Relaxed structures: I41/amd Mg2NF(001) on Pnma CsPbBr3(010)

4 cells of Mg2NF(001) on 1 of CsPbBr3(010), with [010] along [001]; the film is strained by +1.4% and −4.5% in the plane and +1.6% along its normal. The learned potential PET-MAD placed the film on the substrate, for up to three pairs of terminations. DFT then relaxed up to 6 Å on each side of the interface, with the rest of the substrate held and the rest of the film rigid, and the same atoms of each slab alone.

The interface (24 Br, 8 Cs, 32 F, 64 Mg, 32 N and 8 Pb atoms), relaxed in r2SCAN+rVV10:
168
Lattice="7.9385 0 0 0 8.429 0 0 0 56" pbc="T T F"
Br 0.334 0.029 7.139
Br 3.622 4.257 7.143
Cs 7.91 3.66 7.426
Cs 4.011 7.874 7.426
Br 5.485 1.664 9.745
Br 6.424 5.88 9.748
Pb 3.96 4.213 10.066
Pb 0.011 8.424 10.062
Br 1.503 2.573 10.535
Br 2.468 6.785 10.535
Cs 3.791 0.582 13.097
Br 4.482 4.184 13.097
Cs 0.179 4.796 13.097
Br 7.426 8.398 13.097
Br 1.507 2.561 15.628
Br 2.463 6.776 15.628
Pb 0 0 16.036
Pb 3.969 4.215 16.036
Br 5.476 1.653 16.445
Br 6.432 5.868 16.445
Br 0.513 0.031 18.976
Cs 7.76 3.633 18.976
Br 3.457 4.245 18.976
Cs 4.148 7.847 18.976
Br 5.476 1.653 21.507
Br 6.432 5.868 21.507
Pb 0 0 21.915
Pb 3.969 4.215 21.915
Br 1.507 2.561 22.323
Br 2.463 6.776 22.323
Cs 3.921 0.422 24.846
Cs 7.937 4.622 24.843
Br 7.729 0.064 24.903
Br 4.131 4.276 24.907
Br 1.862 2.324 27.318
Br 2.042 6.534 27.317
Br 6.016 2.316 27.386
Br 5.826 6.532 27.383
Pb 7.901 0.009 27.928
Pb 3.942 4.225 27.93
Mg 1.923 2.39 30.081
Mg 5.942 2.389 30.101
Mg 1.973 6.604 30.081
Mg 5.893 6.605 30.1
F 1.98 0.296 30.199
F 5.889 0.295 30.238
F 1.917 4.51 30.201
F 5.946 4.51 30.237
N 3.929 2.458 30.632
N 7.906 6.673 30.632
N 7.907 2.372 30.702
N 3.929 6.587 30.702
Mg 3.929 0.293 30.919
Mg 7.905 4.508 30.92
Mg 7.905 0.31 31.059
Mg 3.929 4.525 31.059
Mg 3.929 2.409 32.776
Mg 7.904 2.421 32.791
Mg 3.929 6.635 32.79
Mg 7.904 6.623 32.776
N 3.931 0.316 33.098
N 7.902 0.298 33.15
N 3.931 4.513 33.15
N 7.902 4.531 33.098
F 1.946 2.414 33.404
F 5.919 2.414 33.391
F 1.95 6.629 33.403
F 5.915 6.629 33.391
Mg 1.95 0.307 33.589
Mg 5.914 0.307 33.585
Mg 1.945 4.521 33.589
Mg 5.919 4.521 33.585
Mg 3.932 0.307 35.32
Mg 7.901 0.307 35.32
Mg 3.932 4.521 35.32
Mg 7.901 4.521 35.32
F 3.932 2.415 35.604
F 7.901 2.415 35.604
F 3.932 6.629 35.604
F 7.901 6.629 35.604
N 1.947 0.307 35.746
N 5.916 0.307 35.746
N 1.947 4.521 35.746
N 5.916 4.521 35.746
Mg 1.947 2.414 36.101
Mg 5.917 2.414 36.101
Mg 1.947 6.629 36.101
Mg 5.917 6.629 36.101
Mg 1.947 0.307 37.867
Mg 5.916 0.307 37.867
Mg 1.947 4.521 37.867
Mg 5.916 4.521 37.867
N 1.947 2.414 38.222
N 5.916 2.414 38.222
N 1.947 6.629 38.222
N 5.916 6.629 38.222
F 3.932 0.306 38.363
F 7.901 0.306 38.363
F 3.932 4.52 38.363
F 7.901 4.52 38.363
Mg 3.932 2.414 38.648
Mg 7.901 2.414 38.648
Mg 3.932 6.628 38.648
Mg 7.901 6.628 38.648
Mg 1.948 2.414 40.394
Mg 5.917 2.414 40.394
Mg 1.948 6.629 40.394
Mg 5.917 6.629 40.394
F 1.947 0.307 40.678
F 5.917 0.307 40.678
F 1.947 4.522 40.678
F 5.917 4.522 40.678
N 3.932 2.414 40.82
N 7.901 2.414 40.82
N 3.932 6.629 40.82
N 7.901 6.629 40.82
Mg 3.932 0.307 41.175
Mg 7.901 0.307 41.175
Mg 3.932 4.521 41.175
Mg 7.901 4.521 41.175
Mg 3.932 2.414 42.941
Mg 7.901 2.414 42.941
Mg 3.932 6.629 42.941
Mg 7.901 6.629 42.941
N 3.932 0.307 43.295
N 7.901 0.307 43.295
N 3.932 4.521 43.295
N 7.901 4.521 43.295
F 1.947 2.413 43.436
F 5.916 2.413 43.436
F 1.947 6.628 43.436
F 5.916 6.628 43.436
Mg 1.947 0.307 43.721
Mg 5.917 0.307 43.721
Mg 1.947 4.521 43.721
Mg 5.917 4.521 43.721
Mg 3.932 0.306 45.445
Mg 7.901 0.306 45.445
Mg 3.932 4.521 45.445
Mg 7.901 4.521 45.445
F 3.931 2.414 45.623
F 7.9 2.414 45.623
F 3.931 6.628 45.623
F 7.9 6.628 45.623
N 1.947 0.305 45.899
N 5.916 0.305 45.899
N 1.947 4.52 45.899
N 5.916 4.52 45.899
Mg 1.947 2.413 46.238
Mg 5.916 2.413 46.238
Mg 1.947 6.628 46.238
Mg 5.916 6.628 46.238
Mg 1.945 0.305 48.082
Mg 5.915 0.305 48.082
Mg 1.945 4.52 48.082
Mg 5.915 4.52 48.082
N 1.946 2.412 48.326
N 5.915 2.412 48.326
N 1.946 6.627 48.326
N 5.915 6.627 48.326
Mg 3.93 2.413 48.814
Mg 7.899 2.413 48.814
Mg 3.93 6.628 48.814
Mg 7.899 6.628 48.814
F 3.928 0.304 48.868
F 7.897 0.304 48.868
F 3.928 4.519 48.868
F 7.897 4.519 48.868

The strained slab of I41/amd Mg2NF(001) alone (32 F, 64 Mg and 32 N atoms), relaxed in r2SCAN+rVV10:
128
Lattice="7.9385 0 0 0 8.429 0 0 0 32" pbc="T T F"
F 1.945 0.294 6.666
F 5.914 0.294 6.67
Mg 1.946 2.401 6.704
Mg 5.915 2.402 6.707
F 1.945 4.508 6.667
F 5.914 4.509 6.67
Mg 1.946 6.617 6.704
Mg 5.915 6.616 6.707
N 3.93 2.401 7.179
N 7.9 2.401 7.178
N 3.93 6.616 7.179
N 7.9 6.616 7.178
Mg 3.93 0.294 7.441
Mg 7.899 0.294 7.441
Mg 3.929 4.509 7.441
Mg 7.9 4.509 7.441
Mg 3.93 2.402 9.281
Mg 7.901 2.402 9.281
Mg 3.93 6.616 9.281
Mg 7.9 6.616 9.281
N 3.931 0.294 9.605
N 7.9 0.294 9.605
N 3.931 4.509 9.605
N 7.9 4.509 9.605
F 1.946 2.402 9.873
F 5.915 2.402 9.87
F 1.946 6.617 9.873
F 5.915 6.616 9.87
Mg 1.946 0.295 10.073
Mg 5.915 0.295 10.072
Mg 1.946 4.509 10.073
Mg 5.915 4.509 10.072
Mg 3.931 0.295 11.801
Mg 7.901 0.295 11.801
Mg 3.931 4.509 11.801
Mg 7.901 4.509 11.801
F 3.931 2.403 12.085
F 7.9 2.403 12.085
F 3.931 6.617 12.085
F 7.9 6.617 12.085
N 1.946 0.295 12.227
N 5.915 0.295 12.227
N 1.946 4.509 12.227
N 5.915 4.509 12.227
Mg 1.946 2.402 12.582
Mg 5.916 2.402 12.582
Mg 1.946 6.617 12.582
Mg 5.916 6.617 12.582
Mg 1.946 0.295 14.348
Mg 5.915 0.295 14.348
Mg 1.946 4.509 14.348
Mg 5.915 4.509 14.348
N 1.946 2.402 14.703
N 5.915 2.402 14.703
N 1.946 6.617 14.703
N 5.915 6.617 14.703
F 3.931 0.294 14.844
F 7.9 0.294 14.844
F 3.931 4.508 14.844
F 7.9 4.508 14.844
Mg 3.931 2.402 15.129
Mg 7.9 2.402 15.129
Mg 3.931 6.616 15.129
Mg 7.9 6.616 15.129
Mg 1.947 2.402 16.875
Mg 5.916 2.402 16.875
Mg 1.947 6.617 16.875
Mg 5.916 6.617 16.875
F 1.946 0.295 17.159
F 5.916 0.295 17.159
F 1.946 4.51 17.159
F 5.916 4.51 17.159
N 3.931 2.402 17.301
N 7.9 2.402 17.301
N 3.931 6.617 17.301
N 7.9 6.617 17.301
Mg 3.931 0.295 17.656
Mg 7.9 0.295 17.656
Mg 3.931 4.509 17.656
Mg 7.9 4.509 17.656
Mg 3.931 2.402 19.422
Mg 7.9 2.402 19.422
Mg 3.931 6.617 19.422
Mg 7.9 6.617 19.422
N 3.931 0.295 19.776
N 7.9 0.295 19.776
N 3.931 4.509 19.776
N 7.9 4.509 19.776
F 1.946 2.401 19.918
F 5.915 2.401 19.918
F 1.946 6.615 19.918
F 5.915 6.615 19.918
Mg 1.946 0.295 20.203
Mg 5.916 0.295 20.203
Mg 1.946 4.509 20.203
Mg 5.916 4.509 20.203
Mg 3.931 0.294 21.926
Mg 7.901 0.294 21.926
Mg 3.931 4.508 21.926
Mg 7.901 4.508 21.926
F 3.93 2.402 22.104
F 7.899 2.402 22.104
F 3.93 6.616 22.104
F 7.899 6.616 22.104
N 1.946 0.293 22.38
N 5.915 0.293 22.38
N 1.946 4.508 22.38
N 5.915 4.508 22.38
Mg 1.946 2.401 22.719
Mg 5.915 2.401 22.719
Mg 1.946 6.615 22.719
Mg 5.915 6.615 22.719
Mg 1.944 0.293 24.563
Mg 5.914 0.293 24.563
Mg 1.944 4.508 24.563
Mg 5.914 4.508 24.563
N 1.945 2.4 24.807
N 5.914 2.4 24.807
N 1.945 6.614 24.807
N 5.914 6.614 24.807
F 3.927 0.292 25.349
F 7.896 0.292 25.349
Mg 3.929 2.401 25.295
Mg 7.899 2.401 25.295
F 3.927 4.507 25.349
F 7.896 4.507 25.349
Mg 3.929 6.616 25.295
Mg 7.899 6.616 25.295

The interface (24 Br, 8 Cs, 32 F, 64 Mg, 32 N and 8 Pb atoms), relaxed in r2SCAN+rVV10:
168
Lattice="7.9385 0 0 0 8.429 0 0 0 56" pbc="T T F"
Br 1.505 2.503 6.809
Br 2.477 6.724 6.809
Pb 3.928 4.142 7.031
Pb 0.044 8.354 7.031
Br 5.606 1.722 7.59
Br 6.309 5.936 7.596
Br 0.515 0.004 9.857
Cs 7.768 3.653 9.908
Br 3.457 4.221 9.861
Cs 4.153 7.87 9.906
Br 5.476 1.653 12.454
Br 6.432 5.868 12.454
Pb 0 0 12.862
Pb 3.969 4.215 12.862
Br 1.507 2.561 13.27
Br 2.463 6.776 13.27
Cs 3.791 0.582 15.801
Br 4.482 4.184 15.801
Cs 0.179 4.796 15.801
Br 7.426 8.398 15.801
Br 1.507 2.561 18.332
Br 2.463 6.776 18.332
Pb 0 0 18.74
Pb 3.969 4.215 18.74
Br 5.476 1.653 19.148
Br 6.432 5.868 19.148
Br 0.513 0.031 21.68
Cs 7.76 3.633 21.68
Br 3.457 4.245 21.68
Cs 4.148 7.847 21.68
Br 5.476 1.683 24.223
Br 6.422 5.898 24.224
Pb 7.937 0.038 24.639
Pb 3.96 4.252 24.64
Br 1.498 2.592 24.95
Br 2.46 6.808 24.954
Cs 3.859 0.639 27.355
Cs 0.118 4.858 27.354
Br 7.655 0.061 27.621
Br 4.225 4.274 27.624
Mg 3.95 4.13 30.388
Mg 7.896 8.344 30.387
F 3.939 1.97 30.467
F 7.906 6.184 30.466
F 7.905 2.035 30.585
F 3.94 6.25 30.585
Mg 7.902 4.093 30.734
Mg 3.942 8.307 30.736
N 1.973 4.116 31.013
N 5.905 4.115 31.049
N 1.933 8.33 31.015
N 5.94 8.329 31.046
Mg 1.959 2.008 31.279
Mg 5.916 2.008 31.296
Mg 1.947 6.223 31.279
Mg 5.929 6.222 31.295
Mg 1.991 4.117 33.117
Mg 5.887 4.117 33.136
Mg 1.915 8.332 33.118
Mg 5.958 8.332 33.135
N 1.956 2.01 33.451
N 5.92 2.01 33.466
N 1.951 6.224 33.451
N 5.925 6.225 33.466
F 3.934 8.33 33.65
F 7.912 4.116 33.651
F 3.935 4.12 33.773
F 7.91 8.335 33.773
Mg 3.937 1.999 33.92
Mg 7.908 2.022 33.914
Mg 3.937 6.236 33.914
Mg 7.908 6.214 33.92
Mg 1.954 2.011 35.652
Mg 5.923 2.011 35.652
Mg 1.954 6.226 35.652
Mg 5.923 6.226 35.652
F 1.953 4.119 35.937
F 5.923 4.119 35.937
F 1.953 8.333 35.937
F 5.923 8.333 35.937
N 3.938 2.011 36.079
N 7.907 2.011 36.079
N 3.938 6.226 36.079
N 7.907 6.226 36.079
Mg 3.938 4.118 36.433
Mg 7.907 4.118 36.433
Mg 3.938 8.333 36.433
Mg 7.907 8.333 36.433
Mg 3.938 2.011 38.199
Mg 7.907 2.011 38.199
Mg 3.938 6.226 38.199
Mg 7.907 6.226 38.199
N 3.938 4.118 38.554
N 7.907 4.118 38.554
N 3.938 8.333 38.554
N 7.907 8.333 38.554
F 1.953 2.01 38.695
F 5.922 2.01 38.695
F 1.953 6.224 38.695
F 5.922 6.224 38.695
Mg 1.953 4.118 38.98
Mg 5.923 4.118 38.98
Mg 1.953 8.333 38.98
Mg 5.923 8.333 38.98
Mg 3.938 4.118 40.726
Mg 7.907 4.118 40.726
Mg 3.938 8.333 40.726
Mg 7.907 8.333 40.726
F 3.938 2.012 41.01
F 7.907 2.012 41.01
F 3.938 6.226 41.01
F 7.907 6.226 41.01
N 1.953 4.118 41.152
N 5.922 4.118 41.152
N 1.953 8.333 41.152
N 5.922 8.333 41.152
Mg 1.953 2.011 41.507
Mg 5.923 2.011 41.507
Mg 1.953 6.226 41.507
Mg 5.923 6.226 41.507
Mg 1.953 4.118 43.273
Mg 5.922 4.118 43.273
Mg 1.953 8.333 43.273
Mg 5.922 8.333 43.273
N 1.953 2.011 43.628
N 5.922 2.011 43.628
N 1.953 6.226 43.628
N 5.922 6.226 43.628
F 3.938 4.117 43.769
F 7.907 4.117 43.769
F 3.938 8.332 43.769
F 7.907 8.332 43.769
Mg 3.938 2.011 44.054
Mg 7.907 2.011 44.054
Mg 3.938 6.225 44.054
Mg 7.907 6.225 44.054
Mg 1.954 2.01 45.777
Mg 5.923 2.01 45.777
Mg 1.954 6.225 45.777
Mg 5.923 6.225 45.777
F 1.952 4.118 45.955
F 5.921 4.118 45.955
F 1.952 8.333 45.955
F 5.921 8.333 45.955
N 3.938 2.01 46.232
N 7.907 2.01 46.232
N 3.938 6.224 46.232
N 7.907 6.224 46.232
Mg 3.937 4.117 46.57
Mg 7.907 4.117 46.57
Mg 3.937 8.332 46.57
Mg 7.907 8.332 46.57
Mg 3.936 2.009 48.414
Mg 7.905 2.009 48.414
Mg 3.936 6.224 48.414
Mg 7.905 6.224 48.414
N 3.936 4.116 48.658
N 7.905 4.116 48.658
N 3.936 8.331 48.658
N 7.905 8.331 48.658
Mg 1.952 4.117 49.146
Mg 5.921 4.117 49.146
Mg 1.952 8.332 49.146
Mg 5.921 8.332 49.146
F 1.949 2.009 49.201
F 5.919 2.009 49.201
F 1.949 6.223 49.201
F 5.919 6.223 49.201
